Relaxed structures: Pnma YFeO3(100) on P-43m Cu3TaS4(110)

1 cell of YFeO3(100) on 1 of Cu3TaS4(110), with [001] along [001]; the film is strained by +3.7% and +1.8% in the plane and −2.3% along its normal. The learned potential PET-MAD placed the film on the substrate, for up to three pairs of terminations. DFT then relaxed up to 6 Å on each side of the interface, with the rest of the substrate held and the rest of the film rigid, and the same atoms of each slab alone.

The interface (15 Cu, 16 Fe, 48 O, 20 S, 5 Ta and 16 Y atoms), relaxed in r2SCAN+rVV10:
120
Lattice="5.4481 0 0 0 7.7047 0 0 0 56" pbc="T T F"
S 4.171 4.212 7.539
Cu 2.97 6 7.99
S 1.366 2.035 9.398
Ta 2.741 3.852 9.354
Cu 0.016 3.923 9.453
S 1.402 5.798 9.54
Cu 2.653 1.918 11.315
S 4.036 3.804 11.27
Cu 2.778 5.724 11.391
S 4.054 7.703 11.389
Cu 0 0 13.269
Ta 2.724 0 13.269
S 1.391 1.885 13.269
S 1.391 5.819 13.269
S 4.057 0 15.155
Cu 2.724 1.926 15.195
S 4.057 3.852 15.236
Cu 2.724 5.779 15.195
S 1.391 1.967 17.122
Cu 0 3.852 17.122
Ta 2.724 3.852 17.122
S 1.391 5.738 17.122
Cu 2.724 1.926 19.048
S 4.057 3.852 19.007
Cu 2.724 5.779 19.048
S 4.057 0 19.088
Cu 0 0 20.974
Ta 2.724 0 20.974
S 1.391 1.885 20.974
S 1.391 5.819 20.974
Cu 2.715 1.926 22.895
S 3.995 3.838 22.927
Cu 2.738 5.754 22.886
S 4.064 7.698 22.853
Cu 0.059 3.805 24.611
S 1.383 5.723 24.723
S 1.414 1.959 24.768
Ta 2.749 3.809 24.902
S 4.317 3.346 26.526
Cu 2.437 6.087 26.582
O 1.514 4.256 27.744
O 1.524 7.577 27.688
Y 0.668 2.087 28.242
O 3.787 5.995 28.212
Fe 3.191 4.081 28.615
Fe 3.134 0.089 28.732
O 2.752 2.046 28.848
Y 0.483 5.922 28.845
O 4.919 0.584 29.566
O 4.926 3.572 29.631
O 2.266 4.402 30.344
O 2.201 7.394 30.336
Y 3.372 2.129 31.007
O 5.368 5.934 31.066
Fe 0.521 0.155 31.303
Fe 0.549 4.002 31.29
O 1.137 2.071 31.507
Y 3.188 5.914 31.707
O 4.358 0.601 32.394
O 4.377 3.578 32.42
O 1.617 4.417 32.993
O 1.618 7.451 32.992
Y 0.497 2.082 33.739
O 3.878 5.934 33.851
Fe 3.288 0.155 34.065
Fe 3.289 4.008 34.065
O 2.7 2.082 34.279
Y 0.632 5.934 34.391
O 4.959 0.562 35.135
O 4.96 3.6 35.139
O 2.237 4.414 35.726
O 2.235 7.452 35.724
Y 3.357 2.082 36.47
O 5.425 5.934 36.583
Fe 0.565 0.156 36.796
Fe 0.565 4.008 36.796
O 1.154 2.081 37.011
Y 3.222 5.934 37.121
O 4.342 0.563 37.867
O 4.343 3.598 37.871
O 1.617 4.417 38.455
O 1.618 7.451 38.455
Y 0.497 2.082 39.202
O 3.878 5.934 39.313
Fe 3.288 0.155 39.527
Fe 3.289 4.008 39.527
O 2.7 2.082 39.741
Y 0.632 5.934 39.853
O 4.959 0.562 40.597
O 4.96 3.6 40.601
O 2.237 4.414 41.188
O 2.235 7.452 41.186
Y 3.357 2.082 41.932
O 5.425 5.934 42.045
Fe 0.565 0.156 42.258
Fe 0.565 4.008 42.258
O 1.154 2.081 42.473
Y 3.222 5.934 42.584
O 4.342 0.563 43.329
O 4.343 3.598 43.333
O 1.655 4.446 43.865
O 1.657 7.42 43.865
Y 0.468 2.081 44.627
O 3.809 5.934 44.917
Fe 3.245 0.194 44.98
Fe 3.244 3.971 44.98
O 2.677 2.08 45.189
Y 0.684 5.934 45.309
O 4.925 0.556 45.918
O 4.919 3.597 45.924
O 2.11 4.402 46.631
O 2.108 7.465 46.634
Y 3.272 2.086 47.496
O 0.182 5.93 47.534
Fe 0.39 0.297 47.574
Fe 0.386 3.87 47.575
Y 3.466 5.935 47.775
O 1.096 2.084 47.891
O 4.194 0.301 48.498
O 4.189 3.865 48.503

The strained slab of Pnma YFeO3(100) alone (16 Fe, 48 O and 16 Y atoms), relaxed in r2SCAN+rVV10:
80
Lattice="5.4481 0 0 0 7.7047 0 0 0 34.56" pbc="T T F"
O 1.425 0.006 6.924
O 1.425 4.148 6.928
O 3.797 5.928 7.495
Y 0.724 2.076 7.667
Fe 3.098 0.011 7.805
Fe 3.099 4.141 7.807
O 2.888 2.075 7.891
Y 0.514 5.931 7.935
O 4.847 0.559 8.799
O 4.848 3.59 8.8
O 2.203 4.425 9.48
O 2.197 7.424 9.475
Y 3.406 2.077 10.106
O 5.374 5.927 10.221
Fe 0.505 0.121 10.444
Fe 0.506 4.029 10.444
O 1.126 2.074 10.528
Y 3.187 5.928 10.813
O 4.368 0.601 11.554
O 4.371 3.547 11.557
O 1.607 4.41 12.111
O 1.608 7.444 12.111
Y 0.486 2.075 12.858
O 3.867 5.927 12.969
Fe 3.277 0.148 13.183
Fe 3.278 4.002 13.183
O 2.689 2.075 13.397
Y 0.622 5.928 13.509
O 4.948 0.555 14.253
O 4.95 3.593 14.257
O 2.227 4.408 14.844
O 2.224 7.446 14.842
Y 3.346 2.075 15.588
O 5.414 5.927 15.701
Fe 0.554 0.149 15.914
Fe 0.555 4.001 15.914
O 1.144 2.075 16.129
Y 3.211 5.928 16.239
O 4.331 0.557 16.985
O 4.332 3.591 16.989
O 1.607 4.41 17.573
O 1.608 7.444 17.573
Y 0.486 2.075 18.32
O 3.867 5.927 18.431
Fe 3.277 0.148 18.645
Fe 3.278 4.002 18.645
O 2.689 2.075 18.859
Y 0.622 5.928 18.971
O 4.948 0.555 19.715
O 4.95 3.593 19.719
O 2.227 4.408 20.306
O 2.224 7.446 20.304
Y 3.346 2.075 21.05
O 5.414 5.927 21.163
Fe 0.554 0.149 21.376
Fe 0.555 4.001 21.377
O 1.144 2.075 21.591
Y 3.211 5.928 21.701
O 4.331 0.557 22.447
O 4.332 3.591 22.451
O 1.644 4.439 22.983
O 1.647 7.413 22.983
Y 0.458 2.074 23.744
O 3.798 5.928 24.035
Fe 3.234 0.187 24.098
Fe 3.233 3.964 24.098
O 2.667 2.074 24.307
Y 0.674 5.927 24.427
O 4.914 0.549 25.036
O 4.908 3.59 25.042
O 2.1 4.395 25.75
O 2.098 7.458 25.752
Y 3.262 2.08 26.614
Fe 0.379 0.291 26.692
Fe 0.375 3.863 26.693
O 0.172 5.923 26.652
Y 3.455 5.928 26.893
O 1.085 2.077 27.009
O 4.183 0.294 27.616
O 4.179 3.858 27.621
